Relaxed structures: P63/mmc BaAgSb(0001) on P63/mmc K3P(0001)

4 cells of BaAgSb(0001) on 3 of K3P(0001), with [2-1-10] along [1-100]; the film is strained by +0.9% and +0.9% in the plane and −0.7% along its normal. The learned potential PET-MAD placed the film on the substrate, for up to three pairs of terminations. DFT then relaxed up to 6 Å on each side of the interface, with the rest of the substrate held and the rest of the film rigid, and the same atoms of each slab alone.

The interface (20 Ag, 20 Ba, 45 K, 15 P and 20 Sb atoms), relaxed in r2SCAN+rVV10:
120
Lattice="0 9.7718 0 -8.4627 -4.8859 0 0 0 60.48" pbc="T T F"
K -8.454 -1.627 6.781
K -5.633 3.259 6.781
K -2.812 8.145 6.781
K -5.633 -0.002 8.524
P -2.825 1.619 8.54
K -8.454 4.884 8.524
K -2.812 4.884 8.524
P -5.646 6.505 8.54
P -0.004 6.505 8.54
K -5.643 3.255 10.233
K -0.001 3.255 10.233
K -2.822 8.141 10.233
K -5.642 -3.257 11.863
K -2.821 1.629 11.863
K 0 6.515 11.863
P -2.821 -1.629 13.546
K -5.642 0 13.546
K 0 0 13.546
P -5.642 3.257 13.546
P 0 3.257 13.546
K -2.821 4.886 13.546
K -5.642 -3.257 15.229
K -2.821 1.629 15.229
K 0 6.515 15.229
K -2.821 -1.629 16.846
K -5.642 3.257 16.846
K 0 3.257 16.846
P -5.642 -3.257 18.529
K -5.642 0 18.529
K 0 0 18.529
P -2.821 1.629 18.529
K -2.821 4.886 18.529
P 0 6.515 18.529
K -2.821 -1.629 20.213
K -5.642 3.257 20.213
K 0 3.257 20.213
K -5.642 -3.257 21.829
K -2.821 1.629 21.829
K 0 6.515 21.829
P -2.821 -1.629 23.513
K -5.642 0 23.513
K 0 0 23.513
P -5.642 3.257 23.513
P 0 3.257 23.513
K -2.821 4.886 23.513
K -5.642 -3.257 25.196
K -2.821 1.629 25.196
K 0 6.515 25.196
K -5.745 3.189 26.671
K -8.343 -1.634 26.915
K -2.784 -1.539 27.154
K -2.651 4.875 28.046
P -8.396 1.717 28.462
P -3.035 1.72 28.48
P -5.559 6.364 28.477
K -5.746 -0.206 28.694
K -0.15 0.299 28.722
K -5.765 3.333 29.714
K -8.401 -1.131 31.143
Ba -4.062 6.225 31.275
K -0.105 8.102 31.424
Ba -3.668 1.131 31.466
Sb -5.409 3.579 33.332
Ag -6.812 -3.741 33.416
Sb -5.431 -1.27 33.42
Ag -6.85 1.143 33.467
Sb -1.117 1.118 33.609
Ag -2.575 3.575 33.573
Ag -2.589 -1.325 33.673
Sb -1.221 5.979 33.716
Ba -8.201 -1.318 35.79
Ba -4.013 1.152 35.808
Ba -8.193 3.569 35.795
Ba -4.047 6.012 35.808
Sb -6.817 -3.748 38.09
Ag -5.407 -1.305 38.09
Sb -2.586 -1.305 38.09
Sb -6.817 1.138 38.09
Ag -1.175 1.138 38.09
Ag -5.407 3.581 38.09
Sb -2.586 3.581 38.09
Ag -1.175 6.024 38.09
Ba -8.228 -1.305 40.376
Ba -3.996 1.138 40.376
Ba -8.228 3.581 40.376
Ba -3.996 6.024 40.376
Ag -6.817 -3.748 42.661
Sb -5.407 -1.305 42.661
Ag -2.586 -1.305 42.661
Ag -6.817 1.138 42.661
Sb -1.175 1.138 42.661
Sb -5.407 3.581 42.661
Ag -2.586 3.581 42.661
Sb -1.175 6.024 42.661
Ba -8.228 -1.305 44.947
Ba -3.996 1.138 44.947
Ba -8.228 3.581 44.947
Ba -3.996 6.024 44.947
Sb -6.817 -3.748 47.233
Ag -5.407 -1.305 47.233
Sb -2.586 -1.305 47.233
Sb -6.817 1.138 47.233
Ag -1.175 1.138 47.233
Ag -5.407 3.581 47.233
Sb -2.586 3.581 47.233
Ag -1.175 6.024 47.233
Ba -8.254 -1.304 49.499
Ba -8.254 3.582 49.499
Ba -3.967 1.141 49.565
Ba -3.967 6.027 49.565
Ag -6.757 -3.744 51.661
Sb -5.415 -1.3 51.723
Ag -6.757 1.142 51.661
Sb -5.415 3.586 51.723
Ag -2.658 -1.306 51.9
Sb -1.171 1.14 51.943
Ag -2.658 3.58 51.9
Sb -1.171 6.026 51.943
Ba -8.095 -1.301 53.712
Ba -8.095 3.585 53.712

The strained slab of P63/mmc BaAgSb(0001) alone (20 Ag, 20 Ba and 20 Sb atoms), relaxed in r2SCAN+rVV10:
60
Lattice="0 9.7718 0 -8.4627 -4.8859 0 0 0 35.84" pbc="T T F"
Ba -3.876 1.133 6.894
Ba -3.876 6.019 6.894
Sb -5.428 -1.314 8.617
Sb -5.428 3.572 8.617
Ag -6.878 -3.753 8.67
Ag -6.878 1.133 8.67
Ag -2.55 -1.312 8.902
Sb -1.182 1.128 8.869
Ag -2.55 3.574 8.901
Sb -1.182 6.014 8.869
Ba -8.206 -1.313 11.017
Ba -8.205 3.573 11.017
Ba -4.019 1.132 11.104
Ba -4.019 6.018 11.104
Sb -6.82 -3.754 13.351
Ag -5.41 -1.311 13.351
Sb -2.589 -1.311 13.351
Sb -6.82 1.132 13.351
Ag -1.179 1.132 13.351
Ag -5.41 3.575 13.351
Sb -2.589 3.575 13.351
Ag -1.179 6.018 13.351
Ba -8.231 -1.311 15.636
Ba -4 1.132 15.636
Ba -8.231 3.575 15.636
Ba -4 6.018 15.636
Ag -6.82 -3.754 17.922
Sb -5.41 -1.311 17.922
Ag -2.589 -1.311 17.922
Ag -6.82 1.132 17.922
Sb -1.179 1.132 17.922
Sb -5.41 3.575 17.922
Ag -2.589 3.575 17.922
Sb -1.179 6.018 17.922
Ba -8.231 -1.311 20.208
Ba -4 1.132 20.208
Ba -8.231 3.575 20.208
Ba -4 6.018 20.208
Sb -6.82 -3.754 22.494
Ag -5.41 -1.311 22.494
Sb -2.589 -1.311 22.494
Sb -6.82 1.132 22.494
Ag -1.179 1.132 22.494
Ag -5.41 3.575 22.494
Sb -2.589 3.575 22.494
Ag -1.179 6.018 22.494
Ba -8.258 -1.311 24.759
Ba -3.971 1.135 24.826
Ba -8.258 3.575 24.759
Ba -3.971 6.021 24.826
Ag -6.76 -3.75 26.922
Ag -6.76 1.135 26.922
Sb -5.418 -1.307 26.984
Sb -5.418 3.579 26.984
Ag -2.661 -1.312 27.16
Sb -1.174 1.134 27.204
Ag -2.661 3.574 27.16
Sb -1.174 6.02 27.204
Ba -8.098 -1.308 28.973
Ba -8.098 3.578 28.973
